Relaxed point defects in Zn3In2F8 (C2/m)

Each is one defect in a periodic cell, named by the atoms that it adds and removes. Nearby atoms may have rearranged, and its site needn't be the most stable one. Unless it was free, the lattice is the bulk crystal's, which may come from another functional.

One F vacancy (F39In10Zn15, charge +1), relaxed in r2SCAN+rVV10:
64
Lattice="-8.8305 -3.0336 4.899 3.6526 -3.0336 9.9644 -7.1046 9.1008 -0.0555" pbc="T T T"
F -1.435 1.454 0.252
F -6.716 3.073 1.957
Zn -1.074 1.597 2.161
F -6.61 6.096 2.156
Zn -7.936 7.57 2.387
Zn -7.968 4.625 2.465
F -9.285 6.132 2.789
F -2.208 3.03 2.867
F -2.105 0.111 3
In -11.349 5.868 4.01
In -4.212 3.037 4.223
F -7.57 -1.558 4.394
F -0.447 -1.354 4.431
F -7.523 1.552 4.375
F -7.545 4.5 4.432
Zn -8.813 2.994 4.924
Zn -1.958 -0.214 4.951
F -2.735 1.531 5.394
F -10.153 4.423 5.434
F -2.952 4.591 5.446
F -3.246 -1.571 5.498
F -10.056 1.473 5.471
In -13.444 3.045 5.716
In -6.408 -0.023 5.77
In -6.375 6.085 5.767
F -8.536 -2.93 6.827
F -1.363 -0.11 6.882
F -8.408 3.01 6.924
F -8.419 6.084 7.035
F -8.419 -0.131 7.219
Zn -2.452 1.548 7.433
Zn -9.697 4.575 7.392
Zn -2.687 -1.602 7.499
Zn -9.645 1.461 7.461
F -3.835 2.993 7.654
F -3.983 -3.091 7.812
F -3.826 6.042 7.84
F -3.819 0.052 7.905
F -10.92 2.995 7.893
In -5.851 3.04 8.975
In -5.957 -3.032 9.14
F -2.17 -1.442 9.433
F -2.115 1.479 9.415
F -9.158 1.59 9.424
F -9.21 4.508 9.355
Zn -3.478 6.045 9.819
Zn -3.455 0.06 9.921
Zn -10.514 3.059 9.874
F -11.843 4.509 10.344
F -4.773 -1.403 10.398
F -4.775 4.618 10.402
F -4.777 1.505 10.453
In -7.988 0.046 10.728
In -0.987 -3.001 10.758
F -10.125 3.057 11.862
F -2.973 -3.02 12.071
F -9.941 0.013 12.078
Zn -11.35 1.462 12.313
Zn -4.316 -4.489 12.374
Zn -4.3 -1.534 12.365
F -5.661 -3.004 12.621
F -5.608 0.019 12.882
In -7.661 -2.85 13.878
F -10.983 1.552 14.299

One F vacancy (F39In10Zn15, charge -1), loosely relaxed in r2SCAN+rVV10:
64
Lattice="-8.8305 -3.0336 4.899 3.6526 -3.0336 9.9644 -7.1046 9.1008 -0.0555" pbc="T T T"
Zn -0.283 0.024 0.156
F -6.605 3.121 2.019
F -6.654 6.239 2.059
Zn -0.881 1.276 2.243
Zn -8.014 7.839 2.177
Zn -7.921 4.732 2.441
F -9.265 6.208 2.62
F -2.171 2.864 2.66
F -9.113 3.092 2.929
F -2.683 -0.051 3.06
In -11.204 6.066 4.004
In -4.11 3.036 4.061
F -0.589 -1.426 4.318
F -0.591 1.401 4.323
F -7.483 4.592 4.416
F -7.642 -1.589 4.516
F -7.437 1.619 4.476
Zn -1.925 -0.024 4.871
Zn -8.762 3.082 4.929
F -10.094 1.618 5.38
F -3.116 1.486 5.514
F -10.064 4.533 5.46
F -3.038 4.628 5.508
F -3.109 -1.535 5.564
In -6.404 6.316 5.622
In -13.495 3.209 5.697
In -6.386 -0.095 5.786
F -1.341 -0.003 6.856
F -8.412 2.96 6.918
F -8.404 -0.139 7.001
F -8.297 6.047 7.09
Zn -9.708 1.349 7.346
Zn -2.54 1.566 7.442
Zn -9.62 4.541 7.438
Zn -2.526 -1.576 7.491
Zn -2.661 4.534 7.508
F -3.927 2.998 7.743
F -3.827 -3.075 7.902
F -10.903 2.967 7.902
F -3.772 -0.002 7.999
F -3.863 6.116 7.971
In -5.952 2.712 8.954
In -5.793 -3.007 9.214
F -9.286 1.428 9.341
F -1.96 -1.372 9.411
F -2.05 1.534 9.416
F -9.123 4.351 9.373
Zn -10.485 2.974 9.909
Zn -3.28 0.034 9.982
F 1.974 -1.41 10.099
F -5.142 4.478 10.072
F -4.646 1.439 10.447
F -11.727 4.525 10.419
F -4.542 -1.485 10.467
In -8.162 -0.23 10.581
In -0.788 -3.075 10.807
F -10.149 3.006 11.919
F -10.089 0.049 12.029
F -2.873 -3.056 12.277
Zn -4.268 -4.507 12.498
Zn -4.158 -1.519 12.461
F -5.561 -2.955 12.645
In -7.646 -2.741 13.799
F -11.132 1.598 14.382

One Zn vacancy (F40In10Zn14, charge -2), loosely relaxed in r2SCAN+rVV10:
64
Lattice="-8.8305 -3.0336 4.899 3.6526 -3.0336 9.9644 -7.1046 9.1008 -0.0555" pbc="T T T"
F -6.694 2.997 1.951
F -6.582 6.059 2.128
Zn -7.893 7.633 2.447
Zn -7.91 4.604 2.455
F -2.52 3.214 2.7
F -9.205 6.081 2.808
F -2.084 -0.128 3.134
In -4.139 2.781 4.105
In -11.14 6.281 4.127
F -7.765 -1.489 4.318
F -7.558 1.505 4.353
F -7.451 4.418 4.418
F -0.133 -1.459 4.476
Zn -1.354 0.129 4.932
Zn -8.804 3 4.938
F -10.128 1.575 5.392
F -10.052 4.559 5.378
F -3.183 4.564 5.444
F -2.737 -1.446 5.474
F -2.72 1.532 5.484
In -13.514 3.327 5.631
In -6.451 -0.126 5.696
In -6.295 5.981 5.785
F -8.287 -3.204 6.733
F -8.479 2.993 6.921
F -1.199 -0.02 7.035
F -8.153 0.152 7.052
F -8.27 5.983 7.183
Zn -2.457 -1.576 7.439
Zn -9.739 1.209 7.353
Zn -9.702 4.548 7.392
Zn -2.714 4.521 7.409
Zn -2.437 1.557 7.466
F -3.862 -2.992 7.672
F -3.921 2.931 7.727
F -11.014 3.054 7.793
F -3.994 6.05 7.85
F -3.73 0.001 7.922
In -6.032 -2.896 8.913
In 1.063 0.133 9.124
In -5.911 2.983 9.091
F -9.435 1.509 9.334
F -2.078 -1.481 9.45
F -9.346 4.457 9.388
F -2.094 1.502 9.462
Zn -10.732 3.001 9.764
F -8.715 -1.619 9.884
Zn -3.382 0.005 9.917
Zn 3.404 -2.91 10.017
F 1.926 -1.664 10.065
F -12.053 4.468 10.267
F -4.776 -1.392 10.366
F -4.688 1.479 10.433
F -4.866 4.555 10.438
In -0.991 -3.157 10.827
In -8.065 0.295 10.791
F -10.307 3.055 11.768
F -3.101 -3.084 12.013
F -10.054 0.113 12.139
Zn -4.508 -4.519 12.301
Zn -4.373 -1.569 12.348
F -5.79 -2.981 12.551
F -5.55 0.027 12.885
F -11.167 1.649 14.253

One Zn vacancy (F40In10Zn14, charge -1, atomic moments summing to 0.7 μB), relaxed in r2SCAN+rVV10:
64
Lattice="-8.8305 -3.0336 4.899 3.6526 -3.0336 9.9644 -7.1046 9.1008 -0.0555" pbc="T T T"
F -6.74 2.993 1.97
F -6.63 6.085 2.129
Zn -7.946 4.625 2.466
Zn -7.909 7.665 2.476
F -2.405 3.129 2.789
F -9.254 6.119 2.916
F -2.039 -0.07 3.235
In -4.007 2.567 4.123
F -7.742 -1.466 4.286
F -7.578 1.507 4.304
In -11.108 6.411 4.254
F -7.458 4.398 4.408
F -0.056 -1.439 4.487
Zn -8.85 3.041 4.926
Zn -1.213 0.139 5.005
In -6.426 -0.046 5.345
F -10.088 1.548 5.403
F -3.215 4.423 5.362
F -10.088 4.627 5.356
F -2.646 -1.452 5.526
F -2.631 1.532 5.509
In -13.556 3.396 5.64
In -6.279 5.924 5.805
F -8.292 -3.182 6.729
F -7.956 0.208 6.843
F -8.471 3.006 6.89
F -1.172 -0.014 7.079
F -8.252 5.96 7.234
Zn -9.632 1.179 7.322
Zn -9.711 4.54 7.398
Zn -2.787 4.491 7.382
Zn -2.409 -1.581 7.514
Zn -2.421 1.555 7.523
F -3.844 -2.985 7.645
F -3.953 2.894 7.689
F -10.984 2.993 7.745
F -4.025 6.052 7.844
F -3.716 -0.004 7.921
In -6.059 -2.898 8.86
In 1.024 0.156 9.124
In -5.944 3.01 9.112
F -9.398 1.468 9.29
F -9.398 4.429 9.4
F -2.092 -1.48 9.513
F -2.117 1.528 9.511
Zn -10.771 2.922 9.712
Zn -3.406 0.028 9.933
Zn 3.386 -2.915 10.019
F -8.622 -1.561 9.972
F 1.977 -1.608 10.078
F -12.108 4.386 10.204
F -4.818 -1.37 10.328
F -4.721 1.5 10.457
F -4.913 4.583 10.493
In -1.064 -3.2 10.844
In -8.05 0.388 10.919
F -10.381 3 11.718
F -3.166 -3.096 12.011
Zn -4.569 -4.539 12.225
F -10.082 0.127 12.167
Zn -4.456 -1.561 12.29
F -5.829 -2.999 12.518
F -5.59 0.037 12.895
F -11.234 1.651 14.239

One In vacancy (F40In9Zn15, charge -1), relaxed in r2SCAN+rVV10:
64
Lattice="-8.8305 -3.0336 4.899 3.6526 -3.0336 9.9644 -7.1046 9.1008 -0.0555" pbc="T T T"
F -1.195 1.475 0.547
In -4.619 5.953 0.77
F -6.583 6.064 2.121
Zn -7.946 4.602 2.424
Zn -7.897 7.553 2.467
F -2.109 3.015 2.789
F -9.25 6.1 2.8
F -2.011 0.046 2.987
In -4.122 2.96 4.086
In -11.288 6.065 4.139
F -7.501 -1.588 4.316
F -7.508 1.549 4.297
F -7.437 4.48 4.391
F -0.308 -1.438 4.483
Zn -8.739 3.016 4.899
Zn -15.853 6.048 4.869
Zn -1.6 0.034 4.986
F -2.981 -1.381 5.35
F -10.088 4.442 5.318
F -10.038 1.53 5.421
F -2.918 1.503 5.478
F -3.004 4.474 5.464
In -6.307 -0.016 5.614
In -6.33 6.071 5.828
F -8.328 -3.038 6.913
F -8.425 3.088 6.904
F -1.342 -0.049 6.996
F -8.237 0.035 7.102
F -8.401 6.087 7.078
F -4.027 -3.034 7.321
Zn -9.804 4.623 7.325
Zn -2.732 -1.571 7.364
Zn -9.549 -1.461 7.414
Zn -9.62 1.487 7.398
Zn -2.554 1.544 7.476
F -3.925 0.056 7.84
F -10.972 2.982 7.802
F -3.896 3.03 7.765
F -3.855 5.976 7.973
In -5.897 3.161 9.067
In 1.19 -0.03 9.269
F -9.408 4.552 9.31
F -9.124 -1.541 9.392
F -2.38 -1.523 9.358
F -2.236 1.379 9.449
F -9.258 1.641 9.361
Zn -10.688 3.042 9.819
Zn -3.674 -0.027 9.86
F -4.816 1.577 10.42
F -12.056 4.3 10.412
F -5.032 -1.292 10.456
F -4.708 4.623 10.464
In -1.142 -2.992 10.654
In -7.994 0.095 10.711
F -10.173 3.01 11.825
F -3.118 -0.009 11.852
F -3.092 -3.039 11.978
F -10.012 -0.04 12.123
Zn -4.423 -4.531 12.318
Zn -4.455 -1.573 12.297
Zn -11.357 1.448 12.341
F -5.73 -3.061 12.796
F -5.6 0.054 12.899
F -10.924 1.526 14.334

One interstitial F atom (F41In10Zn15, charge +1), loosely relaxed in r2SCAN+rVV10:
66
Lattice="-8.8305 -3.0336 4.899 3.6526 -3.0336 9.9644 -7.1046 9.1008 -0.0555" pbc="T T T"
F -1.521 1.493 0.365
F 0.117 -0.007 1.892
F -6.698 3.125 1.942
F -6.819 6.141 2.088
Zn -8.255 7.543 2.275
Zn -1.122 1.537 2.368
Zn -8.13 4.635 2.369
F -9.572 6.022 2.527
F -2.34 3.094 2.726
F -2.427 -0.001 2.862
In -11.414 6.004 4.123
In -4.237 3.234 4.234
F -0.886 -1.6 4.34
F -0.687 1.385 4.331
F -7.684 4.526 4.318
F -7.663 -1.452 4.397
F -7.651 1.51 4.372
Zn -2.026 -0.047 4.872
Zn -8.923 3.053 4.864
F -10.256 1.616 5.354
F -3.16 1.499 5.458
F -10.199 4.509 5.511
In -6.46 6.258 5.504
F -3.319 -1.441 5.6
In -6.444 0.041 5.832
In -13.554 3.257 5.909
F -1.357 -0.009 6.828
F -8.434 2.964 6.828
F -8.504 -0.112 6.966
F -8.485 6.122 7.117
Zn -9.721 1.427 7.309
Zn -2.462 1.614 7.365
Zn -9.63 4.562 7.432
Zn -2.658 -1.506 7.484
F -3.785 3.074 7.733
F -3.782 0.124 7.96
F -10.833 3.003 7.964
F -4.037 -3.038 8.101
In -5.901 2.929 8.84
F -7.099 -3.765 9.035
F -9.029 1.37 9.278
F -2.093 -1.344 9.416
F -1.917 1.602 9.36
F -9.043 4.408 9.358
In -5.392 -3.062 9.717
Zn 3.484 -2.993 9.862
Zn -3.238 0.239 9.909
Zn -10.18 2.849 9.904
F -4.958 4.641 10.242
F -4.669 -1.256 10.298
F -4.704 1.524 10.342
F -11.588 4.32 10.316
F -11.609 1.532 10.393
In -8.061 -0.413 10.459
In -0.799 -2.962 10.661
F -5.568 -3.038 11.944
F -9.888 -0.004 11.949
F -9.936 3.02 11.906
F -2.941 -2.973 11.986
Zn -4.096 -4.54 12.407
Zn -4.21 -1.481 12.385
Zn -11.249 1.47 12.374
F -12.552 3.084 12.689
F -5.62 -0.062 12.797
In -7.745 -2.896 13.885
F -11.012 1.666 14.346

One interstitial F atom (F41In10Zn15, charge -1), loosely relaxed in r2SCAN+rVV10:
66
Lattice="-8.8305 -3.0336 4.899 3.6526 -3.0336 9.9644 -7.1046 9.1008 -0.0555" pbc="T T T"
F -1.208 1.475 0.596
In -4.662 5.989 0.748
F -3.981 2.33 1.439
F -6.8 3.019 1.941
F -6.643 6.017 2.106
Zn -8.035 4.577 2.399
Zn -7.947 7.522 2.412
F -9.346 6.08 2.676
F -2.031 0.019 2.955
In -4.186 3.037 3.759
In -11.335 6.066 4.04
F -7.467 -1.577 4.403
F -0.432 -1.534 4.446
F -7.577 1.582 4.38
F -7.629 4.498 4.377
Zn -8.779 -3.027 4.9
Zn -8.908 2.997 4.896
Zn -1.699 -0.026 4.955
F -3.051 -1.477 5.426
F -3 1.429 5.397
F -10.215 4.448 5.4
F -10.115 1.513 5.543
F -2.941 4.638 5.455
In -6.271 0.082 5.612
In -6.371 5.97 5.727
F -8.34 -3.092 6.898
F -8.385 3.071 6.87
F -1.367 -0.028 6.953
F -8.401 6.058 6.987
F -8.155 -0.001 7.136
Zn -2.635 -1.585 7.415
Zn -9.506 -1.481 7.434
Zn -2.649 1.551 7.365
Zn -2.594 4.506 7.401
Zn -9.732 4.589 7.362
Zn -9.514 1.475 7.47
F -4.002 -3.045 7.672
F -3.944 3.04 7.729
F -10.764 -0.007 7.93
F -3.894 -0.014 7.894
F -10.906 2.968 7.861
F -3.825 6.072 7.934
In -5.939 -3.106 9.116
In -5.944 3.086 9.074
F -9.287 4.507 9.282
F -9.1 -1.682 9.41
F -2.197 -1.519 9.378
In 0.924 -0.05 9.449
F -2.197 1.448 9.361
F -9.07 1.643 9.428
Zn -3.452 -0.028 9.897
Zn -10.493 3.042 9.867
F -4.802 -1.461 10.376
F -4.79 1.447 10.386
F -11.826 4.5 10.357
F -4.703 4.606 10.407
In -8.061 -0.033 10.793
In -0.868 -2.983 10.859
F -10.134 3.056 11.886
F -10.09 -0.031 12.038
F -2.943 -2.976 12.138
Zn -4.289 -4.483 12.386
Zn -4.397 -1.585 12.367
F -5.65 -3.071 12.627
F -5.657 -0.005 12.87
F -10.954 1.544 14.286

One interstitial Zn atom (F40In10Zn16, charge +2), relaxed in r2SCAN+rVV10:
66
Lattice="-8.8305 -3.0336 4.899 3.6526 -3.0336 9.9644 -7.1046 9.1008 -0.0555" pbc="T T T"
F -1.338 1.471 0.482
F -6.799 3.04 1.953
F -6.714 6.058 1.978
Zn -8.045 4.577 2.483
Zn -8.014 7.573 2.458
F -9.352 6.089 2.692
F -2.231 3.043 2.785
F -2.166 0.011 2.955
In -11.336 6.194 4.018
In -4.234 3.003 4.124
F -7.458 -1.569 4.379
F -0.421 -1.467 4.444
F -7.633 1.546 4.42
F -7.609 4.539 4.438
Zn -8.81 -2.946 4.887
Zn -1.726 -0.001 4.95
Zn -8.845 3.039 4.917
F -10.297 1.683 5.449
F -2.952 4.567 5.418
F -3.019 -1.466 5.462
F -3.031 1.466 5.456
F -10.27 4.41 5.468
In -6.331 0.032 5.726
In -6.313 6.099 5.717
In -12.515 3.037 5.757
F -8.478 -3.036 6.876
F -1.292 -0.013 6.944
F -8.416 3.023 6.93
F -8.371 -0.004 7.025
F -8.323 6.066 7.06
Zn -2.574 -1.562 7.43
Zn -9.721 -1.471 7.362
Zn -9.7 1.421 7.377
Zn -2.546 1.529 7.389
Zn -9.662 4.642 7.397
F -3.906 -3.041 7.78
F -10.961 3.041 7.832
F -3.812 0.003 7.927
F -3.832 3.042 7.898
F -3.765 6.064 7.899
In 1.16 -0.106 9.011
In -5.952 -3.069 9.07
In -6.81 3.027 9.056
F -9.269 -1.567 9.331
F -9.12 1.651 9.305
F -9.088 4.392 9.323
F -2.128 -1.474 9.417
F -2.193 1.494 9.443
Zn -10.536 3.032 9.844
Zn -3.479 -0.082 9.919
Zn -3.418 3.036 9.921
F -11.757 4.521 10.332
F -4.83 -1.46 10.425
F -4.719 1.533 10.385
F -4.697 4.556 10.366
In -8.055 -0.137 10.726
In -0.96 -2.917 10.86
F -10.078 3.03 11.825
F -10.041 -0.02 12.044
F -2.967 -2.972 12.096
Zn -11.348 1.493 12.272
Zn -4.246 -4.497 12.369
Zn -4.391 -1.566 12.404
F -5.67 -3.091 12.667
F -5.659 0.009 12.898
F -10.999 1.523 14.33

One interstitial In atom (F40In11Zn15, charge +3), loosely relaxed in r2SCAN+rVV10:
66
Lattice="-8.8305 -3.0336 4.899 3.6526 -3.0336 9.9644 -7.1046 9.1008 -0.0555" pbc="T T T"
F -1.36 1.506 0.503
F -6.839 3.047 1.94
F -6.715 6.049 2.034
Zn -8.035 7.611 2.515
Zn -8.092 4.53 2.55
F -9.323 6.089 2.651
F -2.245 3.058 2.802
F -2.187 0.028 2.955
In -11.36 6.224 3.993
In -4.281 3.008 4.083
F -7.398 -1.533 4.359
F -7.622 1.541 4.43
F -0.416 -1.467 4.468
F -7.621 4.53 4.475
Zn -8.792 -2.816 4.885
Zn -1.731 -0.001 4.943
Zn -8.832 3.011 4.946
F -3.051 1.464 5.42
F -2.959 4.578 5.372
F -3.023 -1.459 5.451
F -10.314 1.69 5.471
F -10.283 4.381 5.474
In -6.273 6.096 5.749
In -6.295 0.061 5.772
In -12.355 3.047 5.771
F -8.497 -3.037 6.862
F -1.278 -0.025 6.931
F -8.372 -0.01 7.033
F -8.415 3.018 6.957
F -8.3 6.058 7.043
Zn -2.541 1.488 7.317
Zn -2.551 -1.58 7.405
Zn -9.736 -1.453 7.388
Zn -9.698 1.407 7.389
Zn -9.653 4.667 7.388
F -3.903 -3.033 7.773
F -10.964 3.052 7.807
F -3.795 0 7.938
F -3.81 3.047 7.885
F -3.726 6.057 7.914
In -5.99 -3.095 9.031
In 1.12 -0.11 8.973
In -6.986 3.016 9.05
F -9.27 -1.575 9.342
F -9.117 1.675 9.309
F -9.079 4.384 9.307
F -2.113 -1.515 9.397
F -2.175 1.414 9.425
Zn -10.559 3.056 9.818
Zn -3.499 -0.216 9.92
In -3.364 3.03 9.933
F -11.77 4.531 10.325
F -4.712 1.493 10.392
F -4.666 4.598 10.375
F -4.9 -1.486 10.451
In -8.04 -0.174 10.758
In -0.932 -2.908 10.892
F -10.054 3.06 11.794
F -2.967 -2.943 12.069
F -10.077 -0.024 12.081
Zn -11.316 1.535 12.188
Zn -4.225 -4.475 12.35
Zn -4.413 -1.586 12.426
F -5.671 -3.117 12.701
F -5.692 -0.023 12.93
F -10.958 1.592 14.304

One interstitial In atom (F40In11Zn15, charge +1), loosely relaxed in r2SCAN+rVV10:
66
Lattice="-8.8305 -3.0336 4.899 3.6526 -3.0336 9.9644 -7.1046 9.1008 -0.0555" pbc="T T T"
F -1.078 1.417 0.531
In -4.545 5.927 0.938
F -6.599 6.014 2.198
Zn -8.026 4.613 2.356
Zn -7.89 7.537 2.446
F -2.199 2.887 2.624
F -9.32 6.146 2.612
F -2.063 0.076 2.99
In -4.166 1.693 2.967
In -11.339 6.211 3.923
F -7.648 1.585 4.295
F -7.359 -1.517 4.362
F -7.724 4.521 4.365
F -0.405 -1.501 4.479
Zn -9.033 3.016 4.771
Zn -15.675 6.058 4.895
Zn -1.613 0.029 5.006
F -10.264 1.496 5.296
F -10.385 4.453 5.267
F -3.048 -1.351 5.387
F -2.884 1.534 5.563
In -4.797 3.176 5.635
F -2.961 4.521 5.631
In -6.381 0.165 5.668
In -6.547 5.951 5.812
F -8.63 3.051 6.765
F -8.298 -3.067 6.975
F -1.252 -0.113 6.983
F -8.294 0.095 7.036
F -8.549 6.016 6.988
Zn -9.952 4.571 7.23
Zn -9.814 1.448 7.27
Zn -2.743 -1.561 7.36
Zn -9.482 -1.462 7.403
Zn -2.31 1.529 7.521
F -4.125 -3.007 7.602
F -11.116 2.971 7.805
F -3.672 3.058 7.802
F -3.811 0.097 7.863
In -6.033 -3.124 9.125
In 1.24 -0.28 9.103
In -5.823 3.284 9.078
F -9.346 1.559 9.222
F -9.445 4.507 9.202
F -2.275 -1.553 9.34
F -9.126 -1.574 9.369
F -2.054 1.356 9.478
Zn -10.652 2.972 9.788
Zn -3.519 0.016 9.857
F -4.861 -1.405 10.336
F -4.762 1.571 10.319
In -1.039 -3.176 10.367
F -11.93 4.396 10.374
F -4.533 4.602 10.417
In -7.946 0.168 10.539
F -10.003 3.086 11.748
F -2.99 -3.001 11.91
F -3.108 -0.002 11.859
F -9.806 -0.036 12.125
Zn -4.401 -1.57 12.285
Zn -4.237 -4.514 12.354
Zn -11.056 1.491 12.437
F -5.653 -3.099 12.644
F -5.661 0.021 12.733
F -12.453 2.961 12.877
F -10.662 1.612 14.392

One interstitial In atom (F40In11Zn15, charge +2, atomic moments summing to 0.7 μB), relaxed in r2SCAN+rVV10:
66
Lattice="-8.8305 -3.0336 4.899 3.6526 -3.0336 9.9644 -7.1046 9.1008 -0.0555" pbc="T T T"
In -4.574 5.882 0.922
F -6.619 5.952 2.229
Zn -8.112 4.602 2.296
Zn -7.842 7.518 2.483
F -9.334 6.183 2.601
F -2.086 2.861 2.703
In -3.972 1.655 2.95
F -1.985 0.087 3.052
In -11.342 6.275 3.973
F -7.752 1.585 4.25
F -7.839 4.492 4.314
F -7.337 -1.434 4.415
F -0.298 -1.607 4.544
Zn -9.178 2.987 4.723
Zn -15.631 6.078 4.931
Zn -1.484 -0.001 5.056
F -10.319 1.452 5.336
F -10.422 4.465 5.28
F -2.934 -1.357 5.391
F -9.842 -1.599 5.511
F -2.859 1.526 5.502
In -4.703 3.134 5.468
In -6.437 0.354 5.632
F -2.995 4.537 5.592
In -6.584 5.703 5.651
F -8.602 3.049 6.703
F -8.406 5.994 6.931
F -8.24 -3.101 7.013
F -1.215 -0.074 7.031
F -8.222 0.141 7.057
Zn -9.869 4.576 7.225
Zn -9.788 1.476 7.291
Zn -2.637 -1.567 7.359
Zn -9.337 -1.461 7.469
Zn -2.385 1.539 7.491
F -4.005 -3.001 7.607
F -3.835 3.059 7.618
F -3.805 0.058 7.812
F -11.065 3.016 7.819
In -5.987 -3.186 9.036
In 1.233 -0.382 9.152
F -9.329 1.599 9.238
In -5.916 3.367 9.187
F -9.372 4.562 9.234
F -9.007 -1.621 9.424
F -2.264 -1.546 9.358
F -2.172 1.406 9.452
Zn -3.592 0.016 9.81
Zn -10.624 3.007 9.799
F -4.919 -1.424 10.273
F -4.853 1.569 10.275
F -11.909 4.405 10.387
In -1.153 -3.084 10.523
F -4.507 4.624 10.457
In -7.954 0.226 10.646
F -3.215 -0.015 11.815
F -10.043 3.081 11.774
F -3.035 -2.989 11.901
F -9.906 -0.018 12.124
Zn -4.498 -1.575 12.224
Zn -4.258 -4.513 12.389
Zn -11.146 1.498 12.441
F -5.702 -3.122 12.648
F -5.763 0.006 12.695
F -12.487 2.992 12.92
F -10.695 1.601 14.381

F in place of one Zn atom (F41In10Zn14, charge -3), relaxed in r2SCAN+rVV10:
65
Lattice="-8.8305 -3.0336 4.899 3.6526 -3.0336 9.9644 -7.1046 9.1008 -0.0555" pbc="T T T"
F -2.087 1.734 0.529
In -4.812 6.221 0.864
F 0.045 0.002 1.892
F -6.723 3.061 2.018
Zn -8.18 7.533 2.053
Zn -1.135 1.523 2.235
F -6.817 6.071 2.306
Zn -8.109 4.567 2.408
F -9.472 5.976 2.538
F -2.44 0.003 2.879
F -2.359 3.086 2.969
In -11.628 6.372 3.865
F -0.713 -1.513 4.268
F -0.593 1.423 4.28
F -7.718 4.496 4.415
F -7.681 1.634 4.49
F -7.189 -1.43 4.59
In -4.201 3.345 4.584
Zn -1.91 -0.027 4.816
Zn -9.073 3.061 4.898
F -3.135 1.443 5.406
F -10.38 1.634 5.448
In -6.458 6.19 5.4
F -10.294 4.51 5.495
F -3.157 -1.376 5.62
In -6.472 0.186 5.933
F -1.308 0.03 6.807
F -8.62 -0.021 6.921
F -8.533 2.961 6.866
F -8.309 6.066 6.977
Zn -9.876 1.471 7.428
Zn -2.593 1.55 7.389
F -3.886 3.06 7.405
Zn -9.653 4.601 7.389
Zn -2.504 -1.542 7.456
F -3.829 -3.021 7.937
F -3.812 0.011 7.971
F -10.948 3.094 8.042
In -5.801 2.954 8.864
In -5.782 -3.158 9.244
F -1.999 1.386 9.328
F -9.134 1.536 9.328
F -8.978 4.409 9.274
F -1.97 -1.376 9.358
F -2.974 3.865 9.705
Zn -3.306 -0.009 9.952
Zn -10.304 3.092 10.011
F -4.614 -1.505 10.448
F -4.688 1.4 10.372
F -5.621 4.632 10.384
In -8.15 -0.23 10.54
F -11.581 4.609 10.497
F -11.58 1.675 10.567
In -0.659 -3.041 10.879
F -10.053 -0.095 11.887
F -9.832 3.167 11.935
F -2.907 -2.982 12.327
Zn -4.274 -1.588 12.454
Zn -4.162 -4.54 12.683
F -5.591 -3.077 12.772
F -5.66 -0.076 12.838
Zn -11.159 1.472 12.798
F -12.376 2.995 12.849
In -7.758 -2.827 13.804
F -9.404 1.491 13.889

F in place of one In atom (F41In9Zn15, charge -2), loosely relaxed in r2SCAN+rVV10:
65
Lattice="-8.8305 -3.0336 4.899 3.6526 -3.0336 9.9644 -7.1046 9.1008 -0.0555" pbc="T T T"
F -1.156 1.474 0.438
In -4.711 5.836 0.627
F -6.663 6.101 1.959
Zn -7.932 4.601 2.418
Zn -8.012 7.546 2.373
F -9.321 6.06 2.724
F -2.16 0.06 2.826
F -9.122 3.011 2.991
In -4.136 3.251 3.903
In -11.276 5.775 4.135
F -7.342 -1.745 4.344
F -7.184 1.623 4.32
F -7.256 4.488 4.267
F -0.531 -1.395 4.388
Zn -1.877 0.045 4.845
Zn -8.447 3.072 4.943
F -3.208 -1.419 5.258
F -3.21 1.51 5.318
F -9.825 4.489 5.349
F -9.74 1.595 5.441
F -2.898 4.558 5.37
In -6.233 -0.108 5.659
In -6.121 6.779 5.918
F -8.402 -3.074 6.868
F -1.646 -0.006 6.869
F -8.182 3.13 6.95
F -8.176 -0.057 7.095
F -8.358 6.268 7.133
F -1.339 2.868 7.184
F -3.991 -3.147 7.332
Zn -2.865 -1.577 7.29
Zn -9.608 -1.461 7.313
Zn -2.842 1.565 7.337
Zn -9.579 4.667 7.346
Zn -9.441 1.502 7.423
F -10.877 0.066 7.603
F -4.059 3.119 7.61
F -4.154 0.024 7.808
F -10.765 3.049 7.794
F -3.762 6.02 7.886
In -6.047 3.091 9.08
F -9.315 -1.617 9.296
F -2.489 -1.475 9.284
F -2.456 1.417 9.328
F -9.054 1.703 9.332
F -9.147 4.6 9.325
Zn -3.809 -0.043 9.812
Zn -10.422 3.056 9.823
F -11.749 4.377 10.411
F -4.806 4.655 10.378
In -1.008 -2.741 10.51
F -4.954 1.48 10.459
F -5.011 -1.406 10.554
In -7.786 -0.784 10.931
F -7.77 -3.077 11.456
F -3.058 0.007 11.748
F -10.039 2.948 11.858
F -2.854 -3.03 12.012
Zn -11.35 1.426 12.245
Zn -4.193 -4.539 12.348
Zn -4.235 -1.583 12.368
F -5.431 -3.073 12.977
In -7.54 -2.879 14.04
F -11.003 1.436 14.267
Zn -12.217 2.973 14.77
